Relaxed surfaces of Nb3GaC (Cmcm)

Miller indices refer to the conventional cell with roughly a = 3.3 Å, b = 10.8 Å, c = 8.5 Å. A slab's termination, or an adsorbate's site, needn't be the most stable one. Unless it was free, the lattice is the bulk crystal's, which may come from another functional.

A (130) slab (6 C, 6 Ga and 18 Nb atoms), relaxed in RPBE:
30
Lattice="7.3507 0 0 0 8.5158 0 0 0 20.7968" pbc="T T F"
Ga 2.135 6.387 7.228
Nb 7.261 4.688 7.82
Nb 7.261 8.085 7.82
C 5.177 0.053 7.952
Ga 0.924 2.129 7.968
C 5.177 4.205 7.952
Nb 4.811 6.387 7.97
Nb 3.109 0.436 8.295
Nb 3.109 3.822 8.295
Nb 5.615 2.129 8.473
Ga 7.16 6.387 9.78
Nb 2.507 6.387 10.007
Nb 5.107 4.704 10.347
Nb 5.107 8.07 10.347
C 2.93 0 10.398
Nb 0.753 0.446 10.45
Nb 0.753 3.812 10.45
C 2.93 4.258 10.398
Nb 3.353 2.129 10.79
Ga 6.05 2.129 11.016
Nb 0.244 6.387 12.323
Nb 2.75 4.693 12.501
Nb 2.75 8.08 12.501
Nb 1.049 2.129 12.827
C 0.682 4.311 12.845
Ga 4.936 6.387 12.829
C 0.682 8.463 12.845
Nb 5.949 0.43 12.977
Nb 5.949 3.827 12.977
Ga 3.725 2.129 13.569

A (130) slab with O added as an adsorbate (6 C, 6 Ga, 18 Nb and 1 O atoms), relaxed in RPBE with the first 16 atoms held:
31
Lattice="7.3507 0 0 0 8.5158 0 0 0 20.7968" pbc="T T F"
Ga 2.135 6.387 5.978
Nb 7.261 4.688 6.57
Nb 7.261 8.085 6.57
C 5.177 0.053 6.702
Ga 0.924 2.129 6.718
C 5.177 4.205 6.702
Nb 4.811 6.387 6.72
Nb 3.109 0.436 7.045
Nb 3.109 3.822 7.045
Nb 5.615 2.129 7.223
Ga 7.16 6.387 8.53
Nb 2.507 6.387 8.757
C 2.93 0 9.148
C 2.93 4.258 9.148
Nb 5.107 4.704 9.097
Nb 5.107 8.07 9.097
Nb 0.753 0.443 9.23
Nb 0.753 3.815 9.23
Nb 3.359 2.129 9.54
Ga 6.042 2.129 9.748
Nb 0.271 6.387 11.066
Nb 2.83 4.658 11.258
Nb 2.83 8.115 11.258
C 0.755 4.338 11.548
C 0.755 8.435 11.548
Ga 4.986 6.387 11.593
Nb 5.992 0.489 11.774
Nb 1.027 2.129 11.759
Nb 5.992 3.769 11.775
Ga 3.63 2.129 12.288
O 6.691 2.129 12.896

A (130) slab with O added as an adsorbate (6 C, 6 Ga, 18 Nb and 1 O atoms), relaxed in RPBE with the first 16 atoms held:
31
Lattice="7.3507 0 0 0 8.5158 0 0 0 20.7968" pbc="T T F"
Ga 2.135 6.387 5.978
Nb 7.261 4.688 6.57
Nb 7.261 8.085 6.57
C 5.177 0.053 6.702
Ga 0.924 2.129 6.718
C 5.177 4.205 6.702
Nb 4.811 6.387 6.72
Nb 3.109 0.436 7.045
Nb 3.109 3.822 7.045
Nb 5.615 2.129 7.223
Ga 7.16 6.387 8.53
Nb 2.507 6.387 8.757
C 2.93 0 9.148
C 2.93 4.258 9.148
Nb 5.107 4.704 9.097
Nb 5.107 8.07 9.097
Nb 0.748 0.443 9.211
Nb 0.748 3.815 9.211
Nb 3.374 2.129 9.566
Ga 6.055 2.129 9.75
Nb 0.237 6.387 11.079
Nb 2.758 4.719 11.248
Nb 2.758 8.055 11.248
Nb 1.08 2.129 11.598
C 0.678 4.317 11.566
Ga 4.952 6.387 11.586
C 0.678 8.457 11.566
Nb 5.957 0.535 11.788
Nb 5.957 3.724 11.788
Ga 3.537 2.13 12.441
O 5.547 2.129 13.022
